Relaxed structures from a DFT study of the aqueous cleavage of the Si-O bond of Si(NHSiH3)2(OH)-OSiH3 (a cluster model of silicon oxynitride) by H3PO4; 3 further explicit waters

They can include metastable forms and fragments. Learned potentials proposed many of the starting structures.

The reactants' complex (21 H, 2 N, 9 O, 1 P and 4 Si atoms, singlet), relaxed in B3LYP-D4 in a continuum of water:
37
pbc="F F F"
O -1.376 -0.68 0.608
Si -1.371 0.415 -0.615
N -0.283 1.738 -0.336
Si 0.702 2.433 -1.616
N -3 0.892 -0.73
Si -4.39 0.158 0.008
O -0.753 -0.25 -1.971
Si -0.726 -1.525 -3.01
O 3.223 -0.66 2.474
P 1.737 -0.392 2.104
O 1.05 -0.329 3.507
O 1.119 -1.394 1.176
O 1.705 1.054 1.472
O 4.681 -1.136 0.427
O 2.522 -1.455 -1.215
O -1.492 0.104 3.275
H -0.494 -1.095 0.808
H -0.671 2.448 0.293
H 1.765 1.475 -1.992
H -0.087 2.772 -2.826
H 1.313 3.668 -1.07
H -3.198 1.691 -1.333
H -4.374 0.291 1.487
H -5.59 0.847 -0.525
H -4.475 -1.29 -0.309
H -0.543 -2.79 -2.26
H -2.003 -1.581 -3.763
H 0.398 -1.325 -3.95
H 3.849 -0.831 1.67
H 0.039 -0.17 3.475
H 0.954 1.241 0.825
H 5.202 -0.362 0.159
H 3.983 -1.243 -0.273
H 1.913 -1.445 -0.441
H 2.353 -0.617 -1.672
H -2.049 -0.491 3.801
H -1.633 -0.165 2.338

The products' complex (21 H, 2 N, 9 O, 1 P and 4 Si atoms, singlet), relaxed in B3LYP-D4 in a continuum of water:
37
pbc="F F F"
O -1.565 -0.528 -0.711
Si -0.814 -0.653 0.765
N -1.816 0.906 1.334
Si -1.659 1.41 3.069
N 0.21 -2.236 0.196
Si 1.611 -2.76 1.222
O 1.638 -1.27 -2.106
Si 1.161 -1.413 -3.682
O 1.137 2.59 0.991
P 1.721 1.173 0.554
O 2.975 0.945 1.323
O 1.783 1.09 -0.958
O 0.627 0.115 1.051
O -0.505 1.618 -2.358
O -1.516 -1.447 2.032
O -1.067 3.262 -0.309
H -1.47 -1.246 -1.355
H -2.806 0.705 1.141
H -2.771 0.778 3.803
H -0.348 0.98 3.58
H -1.779 2.883 3.097
H -0.42 -3.028 0.019
H 1.804 -4.206 0.978
H 2.785 -1.987 0.789
H 1.265 -2.511 2.635
H -0.321 -1.426 -3.793
H 1.687 -2.706 -4.182
H 1.697 -0.298 -4.502
H 0.345 2.919 0.473
H -1.602 1.715 0.724
H -1.035 0.896 -1.97
H 0.377 1.484 -1.931
H 0.621 -2.001 -0.734
H 1.728 -0.358 -1.694
H -1.38 -2.393 2.176
H -0.953 2.819 -1.19
H -1.345 4.175 -0.476

An intermediate (21 H, 2 N, 9 O, 1 P and 4 Si atoms, singlet), relaxed in B3LYP-D4 in a continuum of water:
37
pbc="F F F"
O 1.217 -0.459 1.321
Si 0.678 0.022 -0.144
N 1.193 1.848 0.303
Si 0.594 3.162 -0.78
N 0.031 -1.779 -0.627
Si -0.252 -2.065 -2.386
O 1.629 -0.001 -1.478
Si 2.822 0.495 -2.487
O -2.529 1.243 1.423
P -2.339 0.378 0.216
O -2.585 -1.099 0.343
O -3.267 0.879 -0.995
O -0.872 0.61 -0.367
O -2.014 -2.494 2.591
O 0.648 -2.911 2.223
O -0.383 2.328 2.665
H 1.054 -1.385 1.65
H 2.208 1.91 0.443
H 0.519 2.645 -2.16
H -0.73 3.579 -0.284
H 1.564 4.275 -0.701
H -0.864 -1.915 -0.125
H -0.837 -0.842 -2.964
H 1.041 -2.413 -3.004
H -1.2 -3.196 -2.498
H 2.264 0.621 -3.853
H 3.346 1.809 -2.038
H 3.914 -0.505 -2.474
H -0.153 1.742 3.4
H 0.778 2.021 1.246
H -2.174 -1.919 3.355
H -2.256 -1.944 1.802
H 0.673 -2.493 -0.262
H -0.32 -2.806 2.423
H -3.276 1.844 -1.111
H 1.069 -3.109 3.073
H -1.192 1.923 2.257

An intermediate (21 H, 2 N, 9 O, 1 P and 4 Si atoms, singlet), relaxed in B3LYP-D4 in a continuum of water:
37
pbc="F F F"
O 1.68 0.782 -0.025
Si 0.643 -0.199 0.817
N 1.118 -1.585 1.714
Si 1.181 -3.225 1.156
N 1.013 1 2.386
Si -0.286 1.127 3.634
O -0.947 0.332 0.92
Si -2.402 -0.446 0.756
O 0.551 -2.712 -2.624
P 0.422 -1.214 -2.125
O -0.904 -0.698 -2.768
O 1.639 -0.454 -2.543
O 0.251 -1.266 -0.592
O 1.409 2.046 -3.644
O -1.188 1.818 -2.783
O -1.177 2.888 -0.25
H 1.87 0.505 -0.945
H 1.448 -1.462 2.669
H -0.139 -3.769 0.755
H 1.673 -4.027 2.309
H 2.124 -3.428 0.029
H 1.182 1.93 1.983
H -0.894 -0.206 3.81
H -1.259 2.133 3.173
H 0.355 1.564 4.894
H -2.28 -1.859 1.181
H -3.361 0.259 1.639
H -2.882 -0.374 -0.641
H -0.159 -3.314 -2.339
H 1.915 0.745 2.807
H 1.522 2.006 -4.606
H 1.562 1.124 -3.326
H -0.296 2.054 -3.138
H -1.059 0.333 -2.73
H -1.103 2.07 0.285
H -1.223 2.218 -1.878
H -2.003 3.305 0.039

An intermediate (21 H, 2 N, 9 O, 1 P and 4 Si atoms, singlet), relaxed in B3LYP-D4 in a continuum of water:
37
pbc="F F F"
O -0.696 -1.301 0.407
Si -0.177 0.263 0.523
N -0.788 1.312 1.723
Si -2.265 2.226 1.784
N 1.353 -0.27 1.641
Si 1.034 -1.507 2.919
O -1.677 0.74 -0.589
Si -2.867 -0.362 -1.081
O 0.972 1.895 -2.91
P 1.396 0.688 -2.123
O 0.583 -0.557 -2.71
O 2.866 0.381 -2.056
O 0.867 0.842 -0.624
O 3.24 -1.511 -0.198
O 1.027 -2.708 -1.141
O -1.37 2.727 -2.056
H -0.133 -1.943 -0.092
H -0.217 1.436 2.558
H -3.471 1.374 1.65
H -2.289 2.873 3.12
H -2.336 3.287 0.748
H 1.796 0.567 2.039
H -0.275 -1.219 3.534
H 2.116 -1.393 3.922
H 1.067 -2.827 2.265
H -2.31 -1.405 -1.963
H -3.828 0.47 -1.842
H -3.524 -0.936 0.106
H 1.03 -3.64 -1.405
H 2.081 -0.66 1.006
H 3.252 -0.809 -0.906
H 4.156 -1.791 -0.059
H 1.928 -2.497 -0.785
H 0.763 -1.421 -2.251
H -1.571 1.617 -1.184
H -0.462 2.521 -2.435
H -1.271 3.538 -1.532

An intermediate (21 H, 2 N, 9 O, 1 P and 4 Si atoms, singlet), relaxed in B3LYP-D4 in a continuum of water:
37
pbc="F F F"
O -1.406 -0.254 0.677
Si -0.17 0.381 -0.327
N -1.618 0.765 -1.604
Si -3.183 -0.121 -1.379
N -0.391 2.142 0.534
Si -1.449 2.179 2.003
O 0.899 1.068 -1.469
Si 2.434 1.624 -1.445
O 1.998 -0.344 3.125
P 1.511 -1.112 1.79
O 0.274 -1.874 2.201
O 2.657 -1.909 1.223
O 1.133 0.047 0.8
O -0.743 -3.381 0.179
O 0.006 -1.265 -1.196
O 2.423 -2.202 -1.436
H -1.072 -0.876 1.353
H -1.229 0.549 -2.529
H -3.943 0.14 -2.627
H -3.917 0.46 -0.244
H -2.932 -1.566 -1.269
H -0.695 2.861 -0.134
H -1.293 3.549 2.553
H -0.951 1.206 2.988
H -2.849 1.979 1.595
H 2.648 2.565 -0.311
H 3.438 0.536 -1.344
H 2.668 2.358 -2.714
H 2.851 0.11 3.021
H -1.81 1.773 -1.662
H -1.698 -3.481 0.308
H -0.403 -2.981 1.02
H 0.552 2.449 0.802
H -0.394 -2.063 -0.726
H 0.954 -1.547 -1.415
H 3.084 -1.649 -1.879
H 2.615 -2.114 -0.46

An intermediate (21 H, 2 N, 9 O, 1 P and 4 Si atoms, singlet), relaxed in B3LYP-D4 in a continuum of water:
37
pbc="F F F"
O -1.568 -1.767 0.054
Si -0.38 -0.538 0.293
N -1.759 0.863 0.472
Si -2.114 1.46 2.128
N 1.121 -1.795 0.044
Si 0.729 -3.546 0.115
O -0.352 -0.239 -1.447
Si -1.351 -0.744 -2.651
O 1.453 3.115 -0.183
P 1.892 1.597 -0.229
O 3.274 1.478 0.307
O 1.799 1.136 -1.743
O 0.838 0.777 0.532
O 3.31 -0.874 1.806
O -0.372 -0.814 2
O -1.025 3.298 -1.1
H -1.958 -2.092 0.875
H -2.621 0.493 0.056
H -2.831 0.413 2.878
H -0.865 1.893 2.779
H -3.005 2.635 1.962
H 1.558 -1.593 -0.863
H -0.026 -3.835 1.347
H 0.005 -3.928 -1.11
H 2.027 -4.264 0.16
H -1.257 -2.203 -2.897
H -0.912 -0.036 -3.881
H -2.765 -0.382 -2.381
H 0.523 3.267 -0.529
H -1.502 1.665 -0.128
H 3.406 -0.038 1.292
H 4.137 -1.357 1.657
H 1.86 -1.567 0.737
H 0.955 0.592 -1.856
H 0.363 -0.39 2.462
H -1.063 3.214 -2.067
H -1.524 4.104 -0.894
